Relaxed point defects in Lu2TiO5 (Cmcm)

Each is one defect in a periodic cell, named by the atoms that it adds and removes. Nearby atoms may have rearranged, and its site needn't be the most stable one. Unless it was free, the lattice is the bulk crystal's, which may come from another functional.

One interstitial P atom (Lu20O50PTi10, charge +1), loosely relaxed in r2SCAN:
81
Lattice="0 0 -10.3109 0 10.754 0 10.0013 5.377 0" pbc="T T T"
Lu 9.977 7.026 -9.653
Lu 2.051 6.851 -9.649
Lu 6.02 6.896 -9.612
Lu 3.985 12.262 -9.608
Lu 7.954 12.294 -9.624
O 1.999 2.262 -9.418
O 0.004 7.594 -9.437
O 4.027 7.603 -9.394
O 7.986 7.662 -9.366
O 5.969 12.993 -9.387
O 2.068 4.813 -9.066
O 8.006 10.243 -9.063
O 6.035 4.829 -9.043
O 3.945 10.185 -9.043
O 9.922 15.658 -8.995
O 3.984 2.918 -7.736
Ti 2.105 3.526 -7.736
Ti 6.053 3.498 -7.736
O 1.98 7.917 -7.737
O 5.962 8.343 -7.737
O 9.978 8.413 -7.738
Ti 0.118 8.508 -7.735
Ti 4.13 8.834 -7.736
Ti 8.106 8.946 -7.737
P 1.013 10.576 -7.733
O 7.977 13.601 -7.737
O 9.91 15.66 -6.481
O 2.066 4.814 -6.407
O 6.034 4.829 -6.429
O 3.947 10.186 -6.43
O 8.007 10.243 -6.412
O 1.998 2.263 -6.054
O 4.026 7.603 -6.078
O 7.985 7.663 -6.109
O 5.969 12.993 -6.084
O 0.004 7.593 -6.036
Lu 6.02 6.897 -5.86
Lu 3.985 12.262 -5.863
Lu 7.955 12.293 -5.851
Lu 2.052 6.852 -5.822
Lu 9.975 7.026 -5.823
Lu 2.009 3.836 -4.42
Lu 5.979 3.857 -4.449
Lu 3.999 9.22 -4.448
Lu 7.975 9.252 -4.434
Lu 9.987 14.594 -4.397
O 3.997 3.124 -4.194
O 1.991 8.516 -4.225
O 5.994 8.514 -4.21
O 9.982 8.551 -4.205
O 7.982 13.915 -4.239
O 0.009 0.547 -3.91
O 2.03 5.899 -3.864
O 6.026 5.92 -3.895
O 4.032 11.282 -3.893
O 7.989 11.314 -3.883
Ti 0.059 1.862 -2.581
O 1.963 2.41 -2.581
Ti 2.099 7.242 -2.58
Ti 6.086 7.24 -2.58
O 3.972 7.806 -2.581
O 7.983 7.815 -2.581
Ti 4.074 12.602 -2.581
Ti 8.005 12.64 -2.581
O 6.004 13.192 -2.58
O 9.958 13.265 -2.581
O 0.005 0.547 -1.254
O 2.027 5.898 -1.296
O 6.025 5.919 -1.265
O 4.03 11.282 -1.267
O 7.987 11.314 -1.28
O 3.998 3.123 -0.966
O 5.994 8.514 -0.951
O 9.983 8.551 -0.958
O 1.991 8.516 -0.935
O 7.983 13.916 -0.924
Lu 9.987 14.595 -0.766
Lu 2.01 3.837 -0.743
Lu 5.981 3.855 -0.71
Lu 3.998 9.219 -0.714
Lu 7.975 9.253 -0.73

One interstitial P atom (Lu20O50PTi10, charge +3), loosely relaxed in r2SCAN:
81
Lattice="0 0 -10.3109 0 10.754 0 10.0013 5.377 0" pbc="T T T"
Lu 8.092 12.23 -9.652
Lu 3.997 12.291 -9.651
Lu 2.039 6.892 -9.603
Lu 5.951 6.892 -9.602
Lu 9.903 6.856 -9.65
O 0.05 7.601 -9.375
O 7.942 7.6 -9.374
O 3.995 7.711 -9.401
O 1.962 2.189 -9.283
O 6.031 12.944 -9.285
O 0.055 10.196 -9.064
O 7.938 10.195 -9.062
O 3.997 10.263 -9.062
O 1.694 4.817 -8.996
O 6.302 4.818 -8.997
Ti 1.681 3.379 -7.858
Ti 6.31 14.133 -7.86
O 3.995 3.331 -7.84
O 9.912 8.309 -7.744
O 2.028 8.352 -7.726
O 5.967 8.351 -7.727
Ti 0.151 8.908 -7.741
Ti 7.842 8.908 -7.74
Ti 3.997 8.964 -7.744
O 8.082 13.688 -7.746
P 3.997 4.923 -7.418
O 2.667 4.892 -6.461
O 5.324 4.893 -6.46
O 0.037 10.209 -6.42
O 7.958 10.211 -6.421
O 3.997 10.292 -6.428
O 1.987 2.345 -6.171
O 6.01 13.102 -6.172
O 0.015 7.594 -6.108
O 7.981 7.593 -6.108
O 3.996 7.708 -6.075
Lu 9.981 6.899 -5.845
Lu 2.02 6.986 -5.812
Lu 5.973 6.984 -5.814
Lu 4 12.34 -5.839
Lu 8.016 12.276 -5.845
Lu 2.003 3.843 -4.384
Lu 5.988 3.843 -4.385
Lu 7.999 9.229 -4.441
Lu 3.999 9.283 -4.436
Lu 10 14.603 -4.438
O 0.001 3.138 -4.243
O 3.995 3.151 -4.227
O 2.009 8.523 -4.21
O 5.989 8.521 -4.21
O 7.993 13.892 -4.242
O 0.014 0.543 -3.897
O 1.916 5.91 -3.924
O 6.094 5.91 -3.924
O 7.992 11.297 -3.899
O 4 11.356 -3.907
O 2.026 2.513 -2.571
Ti 2.053 7.227 -2.574
Ti 5.985 7.227 -2.574
Ti 9.936 7.234 -2.582
O 3.996 7.79 -2.607
O 8.007 7.796 -2.589
Ti 8.093 12.61 -2.584
Ti 4.007 12.665 -2.57
O 9.988 13.176 -2.589
O 5.958 13.271 -2.572
O 2.088 5.895 -1.264
O 5.923 5.897 -1.265
O 9.948 5.893 -1.286
O 3.999 11.327 -1.263
O 8.061 11.268 -1.287
O 2.008 8.486 -0.97
O 5.989 8.485 -0.969
O 3.998 3.165 -0.852
O 9.988 8.478 -0.923
O 8.008 13.854 -0.926
Lu 1.969 3.849 -0.731
Lu 6.028 3.851 -0.732
Lu 0.012 9.199 -0.724
Lu 3.999 9.233 -0.73
Lu 7.983 9.2 -0.722

One interstitial P atom (Lu20O50PTi10, charge +5), loosely relaxed in r2SCAN:
81
Lattice="0 0 -10.3109 0 10.754 0 10.0013 5.377 0" pbc="T T T"
Lu 0.019 1.677 -9.692
Lu 3.982 12.433 -9.692
Lu 1.998 6.871 -9.567
Lu 6.021 6.899 -9.642
Lu 7.978 12.276 -9.645
O 1.999 2.378 -9.466
O 8.007 7.616 -9.399
O 5.995 12.993 -9.397
O 4.036 7.804 -9.346
O 9.963 13.18 -9.347
O 5.955 4.84 -9.056
O 8.046 10.216 -9.057
O 2 4.888 -9.046
P 1.999 9.728 -8.956
O 0.663 10.46 -8.825
O 3.335 10.461 -8.824
O 2 8.624 -7.855
O 0.023 2.939 -7.756
O 3.975 2.939 -7.755
Ti 1.998 3.483 -7.758
Ti 5.837 3.518 -7.749
O 6.111 8.309 -7.724
Ti 8.161 8.895 -7.748
O 7.891 13.686 -7.725
Ti 4.367 8.764 -7.58
Ti 9.635 14.139 -7.579
O 1.999 4.773 -6.451
O 5.886 4.784 -6.411
O 4.355 10.161 -6.422
O 8.118 10.161 -6.41
O 9.65 15.537 -6.421
O 1.998 2.166 -6.169
O 4.025 7.523 -6.244
O 9.975 12.899 -6.242
O 8.013 7.578 -6.115
O 5.988 12.955 -6.115
Lu 2 6.812 -5.939
Lu 9.994 6.853 -5.887
Lu 4.006 12.232 -5.886
Lu 6.078 6.797 -5.828
Lu 7.921 12.174 -5.828
Lu 2 3.757 -4.52
Lu 6.015 3.765 -4.472
O 1.999 8.441 -4.518
Lu 7.986 9.142 -4.471
Lu 0.008 9.207 -4.437
Lu 3.991 9.206 -4.437
O 4.002 3.07 -4.237
O 9.999 8.446 -4.237
O 5.955 8.365 -4.144
O 8.047 13.741 -4.144
O 1.998 5.845 -3.997
O 0.164 0.485 -3.9
O 6.268 5.802 -3.898
O 3.835 11.239 -3.899
O 7.729 11.179 -3.898
Ti 1.999 7.193 -2.779
Ti 0.112 1.819 -2.619
O 2.001 2.412 -2.584
Ti 6.351 7.129 -2.608
O 8.108 7.715 -2.595
Ti 7.65 12.506 -2.608
Ti 3.892 12.573 -2.619
O 5.895 13.094 -2.595
O 0.375 8.088 -2.519
O 3.623 8.088 -2.517
O 6.004 5.902 -1.266
O 8.004 11.281 -1.268
O 9.924 5.916 -1.229
O 1.997 6.156 -1.22
O 4.078 11.293 -1.229
O 0.034 3.182 -0.995
O 3.965 3.183 -0.996
O 6.055 8.475 -1.04
O 7.945 13.853 -1.039
Lu 4.128 9.228 -0.851
Lu 9.871 14.608 -0.851
Lu 2 3.982 -0.774
Lu 5.97 3.858 -0.726
Lu 8.027 9.237 -0.729
O 1.999 9.119 -0.083

One interstitial P atom (Lu20O50PTi10, charge -2, atomic moments summing to 0.7 μB), loosely relaxed in r2SCAN:
81
Lattice="0 0 -10.3109 0 10.754 0 10.0013 5.377 0" pbc="T T T"
Lu 9.982 6.796 -9.569
Lu 1.983 6.905 -9.638
Lu 6.002 6.893 -9.595
Lu 3.985 12.18 -9.562
Lu 7.967 12.266 -9.599
O 1.983 2.287 -9.402
O 3.989 7.626 -9.392
O 8.015 7.607 -9.438
O 5.956 12.985 -9.429
O 9.977 13.001 -9.401
O 4.803 10.184 -9.12
O 9.148 15.563 -9.131
O 1.941 4.849 -9.045
O 5.877 4.821 -9.045
O 8.064 10.194 -9.045
P 1.978 10.152 -8.816
Ti 3.959 9.064 -7.851
Ti 9.966 14.439 -7.852
Ti 1.964 3.475 -7.758
O 0.002 2.863 -7.733
O 3.964 2.869 -7.734
Ti 5.985 3.473 -7.744
O 1.975 8.191 -7.71
O 6.147 8.195 -7.732
Ti 7.97 8.845 -7.745
O 7.835 13.582 -7.735
O 1.985 4.816 -6.437
O 5.978 4.812 -6.423
O 4.099 10.238 -6.412
O 7.982 10.187 -6.424
O 9.847 15.598 -6.405
O 1.978 2.237 -6.074
O 3.999 7.631 -6.125
O 9.969 12.997 -6.107
O 8.009 7.592 -6.037
O 5.958 12.976 -6.042
Lu 1.982 6.898 -5.897
Lu 5.983 6.892 -5.89
Lu 9.989 6.893 -5.854
Lu 3.973 12.286 -5.857
Lu 7.981 12.269 -5.886
Lu 1.981 3.841 -4.459
Lu 4.014 9.199 -4.488
Lu 7.997 9.209 -4.452
Lu 9.98 14.555 -4.462
Lu 5.977 3.828 -4.447
O 3.97 3.139 -4.205
O 2.003 8.502 -4.226
O 6.003 8.504 -4.217
O 9.993 8.506 -4.201
O 7.969 13.884 -4.221
O 0.052 0.506 -3.887
O 1.996 5.893 -3.929
O 6.017 5.897 -3.9
O 3.996 11.27 -3.889
O 8.011 11.273 -3.902
Ti 0.102 1.838 -2.572
O 1.97 2.427 -2.581
Ti 2.171 7.215 -2.602
Ti 6.113 7.214 -2.579
O 4.01 7.776 -2.606
O 7.984 7.779 -2.584
Ti 4.068 12.599 -2.571
Ti 8.097 12.603 -2.582
O 5.938 13.17 -2.582
O 9.926 13.18 -2.598
O 0.072 0.513 -1.266
O 2.108 5.867 -1.289
O 6.056 5.889 -1.267
O 3.964 11.271 -1.267
O 8.03 11.264 -1.269
O 1.981 8.424 -1.083
O 5.984 8.487 -0.983
O 7.97 13.86 -0.976
O 3.979 3.099 -0.931
O 9.986 8.481 -0.947
Lu 1.987 3.815 -0.701
Lu 5.976 3.817 -0.703
Lu 3.982 9.221 -0.682
Lu 7.991 9.198 -0.704
Lu 9.986 14.583 -0.7

One interstitial P atom (Lu20O50PTi10, atomic moments summing to 0.6 μB), loosely relaxed in r2SCAN:
81
Lattice="0 0 -10.3109 0 10.754 0 10.0013 5.377 0" pbc="T T T"
Lu 3.992 12.465 -9.71
Lu 0.015 1.524 -9.62
Lu 1.975 6.933 -9.594
Lu 5.984 6.936 -9.606
Lu 7.973 12.271 -9.614
O 1.97 2.415 -9.451
O 8.006 7.591 -9.405
O 3.978 7.719 -9.39
O 9.968 12.992 -9.432
O 6.004 13.058 -9.413
O 5.914 4.868 -9.065
O 7.951 10.196 -9.051
O 1.905 4.894 -9.047
O 4.307 10.34 -9.024
O 9.952 15.562 -9.015
P 2.616 10.393 -8.781
O 4.006 2.971 -7.768
Ti 1.853 3.538 -7.771
Ti 5.868 3.527 -7.758
O 6.039 8.248 -7.723
O 9.993 8.293 -7.747
Ti 7.913 8.863 -7.742
O 8.022 13.627 -7.731
Ti 9.895 14.165 -7.704
O 1.884 8.016 -7.648
Ti 3.906 8.759 -7.649
O 1.914 4.803 -6.408
O 5.976 4.834 -6.434
O 4.046 10.154 -6.395
O 7.941 10.182 -6.426
O 9.984 15.529 -6.417
O 1.988 2.205 -6.142
O 3.973 7.549 -6.067
O 8.01 7.583 -6.091
O 5.966 12.993 -6.129
O 9.936 12.944 -6.02
Lu 6.008 6.89 -5.864
Lu 9.998 6.857 -5.878
Lu 7.944 12.248 -5.863
Lu 3.981 12.252 -5.918
Lu 1.939 6.841 -5.816
Lu 1.989 3.801 -4.465
Lu 5.983 3.835 -4.471
Lu 8.005 9.2 -4.455
Lu 3.994 9.202 -4.44
Lu 9.977 14.566 -4.436
O 3.987 3.112 -4.268
O 1.986 8.486 -4.212
O 5.997 8.503 -4.233
O 9.994 8.478 -4.233
O 7.968 13.875 -4.217
O 0.043 0.512 -3.897
O 6.034 5.897 -3.888
O 4.02 11.282 -3.92
O 8.014 11.266 -3.891
O 2.035 5.851 -3.837
Ti 0.097 1.849 -2.592
O 1.977 2.424 -2.591
Ti 2.097 7.24 -2.579
Ti 6.108 7.242 -2.593
O 3.991 7.826 -2.581
O 7.973 7.807 -2.593
Ti 4.098 12.626 -2.63
Ti 8.093 12.605 -2.588
O 5.962 13.2 -2.599
O 9.962 13.164 -2.582
O 0.01 0.535 -1.265
O 6.052 5.948 -1.262
O 4.058 11.332 -1.288
O 8.016 11.285 -1.268
O 2.064 5.96 -1.243
O 3.99 3.224 -1.009
O 1.992 8.536 -1.003
O 5.992 8.534 -0.957
O 9.987 8.521 -0.981
O 7.989 13.895 -0.968
Lu 1.965 3.904 -0.763
Lu 6.02 3.89 -0.752
Lu 4.004 9.249 -0.788
Lu 7.999 9.218 -0.719
Lu 9.988 14.595 -0.715

One interstitial P atom (Lu20O50PTi10, charge +2, atomic moments summing to 0.9 μB), loosely relaxed in r2SCAN:
81
Lattice="0 0 -10.3109 0 10.754 0 10.0013 5.377 0" pbc="T T T"
Lu 3.994 12.285 -9.671
Lu 2.037 6.892 -9.597
Lu 5.953 6.891 -9.6
Lu 9.918 6.859 -9.642
Lu 8.078 12.233 -9.644
O 1.966 2.182 -9.353
O 0.05 7.602 -9.403
O 7.94 7.601 -9.405
O 3.996 7.715 -9.406
O 6.026 12.937 -9.351
O 0.037 10.188 -9.061
O 7.959 10.187 -9.062
O 4.001 10.259 -9.062
O 1.716 4.827 -9.021
O 6.28 4.828 -9.02
Ti 1.722 3.386 -7.853
Ti 6.271 3.384 -7.856
O 3.996 3.358 -7.798
O 9.876 8.237 -7.75
O 8.115 13.616 -7.75
O 2.019 8.334 -7.726
O 5.973 8.332 -7.727
Ti 0.092 8.884 -7.744
Ti 7.905 8.884 -7.745
Ti 4.001 8.952 -7.746
P 3.996 4.951 -7.377
O 2.694 4.922 -6.405
O 5.299 4.919 -6.407
O 0.003 10.2 -6.423
O 7.987 10.2 -6.423
O 3.999 10.296 -6.434
O 1.986 2.348 -6.145
O 0.018 7.593 -6.078
O 7.973 7.594 -6.077
O 3.997 7.731 -6.063
O 6.008 13.105 -6.145
Lu 9.976 6.896 -5.857
Lu 8.019 12.273 -5.855
Lu 2.023 7.007 -5.811
Lu 5.968 7.003 -5.812
Lu 3.996 12.338 -5.832
Lu 1.997 3.849 -4.369
Lu 5.99 3.845 -4.368
Lu 8.001 9.231 -4.434
Lu 4.002 9.293 -4.433
Lu 9.997 14.604 -4.436
O 3.992 3.16 -4.22
O 2.012 8.54 -4.202
O 5.988 8.535 -4.2
O 10 8.517 -4.241
O 7.992 13.895 -4.236
O 0.021 0.543 -3.9
O 1.905 5.922 -3.919
O 6.11 5.918 -3.921
O 7.989 11.298 -3.901
O 4.002 11.362 -3.909
O 2.024 2.501 -2.573
Ti 2.062 7.229 -2.569
Ti 5.989 7.228 -2.572
Ti 9.938 7.233 -2.584
O 3.997 7.783 -2.611
O 8.005 7.785 -2.59
Ti 8.102 12.609 -2.585
Ti 4.01 12.675 -2.571
O 9.988 13.167 -2.591
O 5.95 13.258 -2.572
O 2.102 5.903 -1.267
O 5.914 5.901 -1.271
O 9.949 5.892 -1.293
O 3.997 11.319 -1.277
O 8.06 11.268 -1.293
O 2.009 8.496 -0.981
O 5.986 8.495 -0.981
O 3.994 3.168 -0.873
O 9.982 8.482 -0.94
O 8.011 13.859 -0.944
Lu 1.963 3.849 -0.727
Lu 6.029 3.845 -0.726
Lu 0.014 9.2 -0.725
Lu 3.998 9.232 -0.731
Lu 7.98 9.201 -0.727

One interstitial P atom (Lu20O50PTi10, charge +4, atomic moments summing to 0.7 μB), loosely relaxed in r2SCAN:
81
Lattice="0 0 -10.3109 0 10.754 0 10.0013 5.377 0" pbc="T T T"
Lu 9.899 6.851 -9.667
Lu 3.994 12.235 -9.679
Lu 8.097 12.226 -9.666
Lu 2.019 6.899 -9.631
Lu 5.978 6.896 -9.631
O 0.039 7.607 -9.372
O 3.999 7.623 -9.365
O 7.955 7.606 -9.37
O 1.97 2.164 -9.278
O 6.022 12.918 -9.279
O 0.058 10.197 -9.076
O 4 10.212 -9.081
O 7.933 10.197 -9.074
O 1.844 4.827 -8.973
O 6.147 4.823 -8.972
Ti 1.655 3.353 -7.886
Ti 6.337 14.104 -7.884
O 3.996 3.323 -7.79
O 9.904 8.34 -7.765
O 8.091 13.717 -7.766
O 2.028 8.36 -7.735
O 5.965 8.357 -7.735
Ti 0.167 8.924 -7.746
Ti 3.997 8.941 -7.738
Ti 7.825 8.923 -7.745
P 3.995 4.786 -7.269
O 2.699 4.939 -6.449
O 5.289 4.938 -6.448
O 0.053 10.227 -6.424
O 7.937 10.227 -6.424
O 3.998 10.283 -6.434
O 1.992 2.402 -6.186
O 5.998 13.156 -6.182
O 7.994 7.618 -6.116
O 3.997 7.694 -6.083
O 10 12.996 -6.115
Lu 9.977 6.913 -5.84
Lu 2.003 7.034 -5.81
Lu 5.991 7.032 -5.809
Lu 3.993 12.319 -5.816
Lu 8.018 12.289 -5.84
Lu 8.009 9.247 -4.437
Lu 3.997 9.278 -4.429
Lu 9.986 14.625 -4.435
Lu 1.995 3.845 -4.323
Lu 5.996 3.844 -4.318
O 0.004 3.148 -4.239
O 3.994 3.157 -4.247
O 2 8.538 -4.212
O 5.995 8.536 -4.21
O 7.988 13.899 -4.235
O 0.017 0.56 -3.904
O 1.91 5.922 -3.944
O 6.105 5.92 -3.946
O 7.993 11.311 -3.905
O 4.001 11.352 -3.909
O 2.042 2.513 -2.559
Ti 2.06 7.225 -2.582
Ti 5.995 7.223 -2.584
Ti 9.915 7.237 -2.582
O 3.998 7.771 -2.617
O 8.009 7.795 -2.593
Ti 8.121 12.611 -2.581
Ti 4.004 12.658 -2.569
O 9.987 13.175 -2.594
O 5.932 13.266 -2.558
O 2.068 5.888 -1.283
O 5.951 5.886 -1.285
O 9.928 5.891 -1.298
O 3.998 11.291 -1.282
O 8.088 11.264 -1.295
O 2.003 8.477 -0.975
O 5.996 8.475 -0.976
O 0.002 3.103 -0.919
O 7.993 13.855 -0.923
O 3.994 3.133 -0.833
Lu 6.01 3.849 -0.733
Lu 1.983 3.853 -0.731
Lu 0.003 9.2 -0.735
Lu 3.999 9.199 -0.738
Lu 7.996 9.199 -0.732

One interstitial Na atom (Lu20NaO50Ti10, atomic moments summing to 0.9 μB), loosely relaxed in r2SCAN:
81
Lattice="0 0 -10.3109 0 10.754 0 10.0013 5.377 0" pbc="T T T"
Lu 9.951 6.893 -9.659
Lu 4.019 12.263 -9.657
Lu 1.982 6.883 -9.609
Lu 5.987 6.878 -9.639
Lu 7.979 12.254 -9.646
O 1.987 2.124 -9.356
O 3.997 7.58 -9.424
O 7.972 7.596 -9.408
O 5.997 12.977 -9.402
O 9.975 12.968 -9.39
O 1.956 4.789 -9.08
O 5.937 4.816 -9.08
O 0.082 10.207 -9.064
O 3.865 10.195 -9.058
O 7.951 10.201 -9.087
O 4.005 2.909 -7.759
Ti 1.898 3.474 -7.76
Ti 5.867 3.497 -7.761
O 2.049 8.24 -7.763
O 5.984 8.26 -7.756
O 9.981 8.287 -7.76
Ti 4.023 8.775 -7.76
Ti 7.955 8.871 -7.757
Na 1.965 10.667 -7.751
O 7.982 13.666 -7.76
Ti 9.824 14.174 -7.759
O 0.078 10.207 -6.453
O 3.871 10.199 -6.453
O 1.945 4.791 -6.434
O 5.944 4.815 -6.441
O 7.956 10.196 -6.439
O 1.987 2.128 -6.166
O 4 7.582 -6.103
O 7.975 7.592 -6.1
O 5.993 12.976 -6.118
O 9.974 12.966 -6.128
Lu 1.982 6.884 -5.911
Lu 5.992 6.877 -5.876
Lu 9.952 6.892 -5.858
Lu 4.017 12.261 -5.859
Lu 7.975 12.258 -5.877
Lu 1.991 3.82 -4.47
Lu 5.998 3.829 -4.463
Lu 0.002 9.209 -4.482
Lu 3.982 9.203 -4.478
Lu 7.981 9.21 -4.464
O 3.988 3.115 -4.253
O 1.987 8.475 -4.256
O 7.998 13.882 -4.253
O 5.98 8.498 -4.238
O 9.986 8.499 -4.249
O -0.001 0.514 -3.912
O 2.032 5.882 -3.921
O 6.038 5.895 -3.911
O 4.055 11.264 -3.914
O 8.028 11.277 -3.918
Ti 0.082 1.85 -2.602
O 1.967 2.419 -2.601
Ti 2.089 7.207 -2.603
Ti 6.092 7.231 -2.602
O 3.958 7.8 -2.603
O 7.966 7.81 -2.603
Ti 4.101 12.598 -2.602
Ti 8.107 12.613 -2.606
O 5.972 13.2 -2.604
O 9.982 13.188 -2.604
O 2.03 5.88 -1.286
O 6.04 5.896 -1.294
O 9.997 5.892 -1.293
O 4.061 11.264 -1.289
O 8.032 11.276 -1.295
O 3.989 3.115 -0.953
O 5.982 8.498 -0.968
O 9.986 8.498 -0.954
O 7.997 13.88 -0.961
O 1.987 8.478 -0.949
Lu 1.99 3.817 -0.735
Lu 5.998 3.83 -0.745
Lu 0 9.208 -0.726
Lu 3.984 9.201 -0.729
Lu 7.982 9.215 -0.74

One interstitial Na atom (Lu40NaO100Ti20, charge +1), loosely relaxed in r2SCAN:
161
Lattice="6.0008 -5.377 10.3109 6.0008 -5.377 -10.3109 14.0019 5.377 0" pbc="T T T"
Lu 10.039 -3.84 -9.628
O 12.019 -3.138 -9.377
O 20.082 -0.533 -9.025
Na 7.988 -5.417 -7.733
O 10.012 -2.452 -7.733
O 13.998 -2.423 -7.733
O 17.992 -2.404 -7.733
Ti 11.943 -1.858 -7.733
Ti 15.886 -1.852 -7.733
Ti 19.838 -1.929 -7.733
O 9.904 -5.917 -6.44
O 11.971 -0.543 -6.418
O 15.951 -0.541 -6.416
O 20.083 -0.534 -6.44
O 7.995 -3.244 -6.14
O 3.967 -3.137 -6.091
O 12.018 -3.138 -6.089
O 15.998 -3.145 -6.103
Lu 14.005 -3.854 -5.859
Lu 17.982 -3.865 -5.852
Lu 15.976 1.531 -5.862
Lu 5.948 -3.832 -5.839
Lu 10.038 -3.84 -5.837
Lu 10.002 -6.911 -4.445
Lu 7.998 -1.547 -4.434
Lu 12.009 -1.53 -4.436
Lu 16.001 -1.536 -4.44
Lu 20.004 -1.528 -4.447
O 5.994 -2.242 -4.226
O 10.001 -2.243 -4.226
O 14.003 -2.246 -4.211
O 18.004 -2.247 -4.236
O 22.001 -2.241 -4.24
O 5.953 -4.841 -3.884
O 10.043 -4.844 -3.882
O 14.006 -4.844 -3.889
O 17.992 -4.848 -3.891
O 12.01 0.54 -3.888
O 16.002 0.536 -3.883
O 9.995 -8.313 -2.587
Ti 5.992 -3.515 -2.566
Ti 10.014 -3.518 -2.568
Ti 14.008 -3.524 -2.575
Ti 17.997 -3.517 -2.577
Ti 21.993 -3.522 -2.584
O 3.994 -2.936 -2.568
O 7.997 -2.948 -2.583
O 12.001 -2.946 -2.576
O 16.002 -2.948 -2.579
O 19.997 -2.94 -2.588
Ti 11.997 1.86 -2.577
Ti 15.992 1.855 -2.57
O 13.997 2.437 -2.566
O 14.005 -4.861 -1.267
O 6.015 -4.842 -1.266
O 9.992 -4.838 -1.261
O 18.01 -4.837 -1.267
O 22.003 -4.842 -1.272
O 4.044 0.533 -1.272
O 8.004 0.533 -1.265
O 11.991 0.529 -1.263
O 15.989 0.542 -1.253
O 11.994 -7.619 -0.929
O 16.002 -7.621 -0.929
O 14.001 -2.262 -0.931
O 6.004 -2.241 -0.932
O 10.006 -2.244 -0.937
O 17.991 -2.243 -0.941
O 21.99 -2.243 -0.942
O 12.003 3.13 -0.919
O 16 3.137 -0.914
Lu 9.982 -6.911 -0.723
Lu 13.999 -6.925 -0.72
Lu 18.009 -6.907 -0.719
Lu 4.001 -1.533 -0.709
Lu 8.007 -1.538 -0.717
Lu 12.006 -1.545 -0.709
Lu 15.994 -1.535 -0.708
Lu 19.991 -1.541 -0.717
Lu 14.003 3.85 -0.707
Lu 11.95 -9.209 0.684
Lu 6.025 -3.862 0.704
Lu 10.005 -3.852 0.716
Lu 14 -3.871 0.711
Lu 17.989 -3.848 0.713
Lu 21.976 -3.846 0.707
Lu 8.004 1.522 0.704
Lu 11.982 1.512 0.698
Lu 16.006 1.537 0.733
O 9.968 -8.513 0.936
O 12.005 -3.155 0.937
O 4.025 -3.148 0.935
O 8.011 -3.139 0.937
O 15.99 -3.145 0.936
O 19.984 -3.14 0.935
O 9.998 2.232 0.948
O 13.996 -8.622 0.984
O 13.985 2.236 0.972
O 13.984 -5.961 1.258
O 9.978 -5.922 1.262
O 17.973 -5.92 1.263
O 21.951 -5.917 1.261
O 12.007 -0.552 1.267
O 3.903 -0.54 1.286
O 8.013 -0.546 1.265
O 15.994 -0.541 1.268
O 19.991 -0.547 1.263
O 11.988 -7.824 2.578
Ti 13.948 -7.265 2.578
Ti 9.949 -7.236 2.578
O 13.997 -2.453 2.579
O 6.007 -2.444 2.578
O 10.005 -2.435 2.578
O 17.989 -2.439 2.578
O 21.983 -2.433 2.578
Ti 4.069 -1.949 2.579
Ti 8.05 -1.863 2.578
Ti 12.023 -1.874 2.578
Ti 15.992 -1.865 2.579
Ti 19.977 -1.864 2.578
O 16.058 2.922 2.579
O 13.982 -5.962 3.898
O 9.978 -5.922 3.894
O 12.007 -0.552 3.89
O 8.013 -0.546 3.891
O 15.994 -0.542 3.889
O 19.992 -0.547 3.893
O 12.005 -3.155 4.219
O 4.025 -3.148 4.222
O 8.011 -3.139 4.219
O 15.99 -3.146 4.221
O 19.984 -3.14 4.221
O 13.985 2.236 4.185
Lu 10.005 -3.852 4.441
Lu 14 -3.871 4.446
Lu 17.989 -3.848 4.443
Lu 16.005 1.537 4.424
Lu 6.025 -3.862 4.452
Lu 9.983 -6.912 5.879
Lu 8.008 -1.539 5.873
Lu 12.006 -1.545 5.866
Lu 15.995 -1.535 5.865
Lu 19.992 -1.541 5.873
O 14.001 -2.262 6.088
O 6.004 -2.241 6.089
O 10.006 -2.244 6.093
O 17.992 -2.243 6.098
O 21.99 -2.243 6.098
O 14.004 -4.86 6.424
O 6.015 -4.842 6.422
O 9.993 -4.838 6.418
O 15.988 0.542 6.409
Ti 5.992 -3.515 7.723
Ti 10.014 -3.518 7.725
Ti 14.008 -3.524 7.732
O 7.997 -2.948 7.74
O 12.002 -2.947 7.733
O 16.002 -2.948 7.736
O 5.952 -4.841 9.04
O 14.003 -2.246 9.368
Lu 16.001 -1.536 9.596
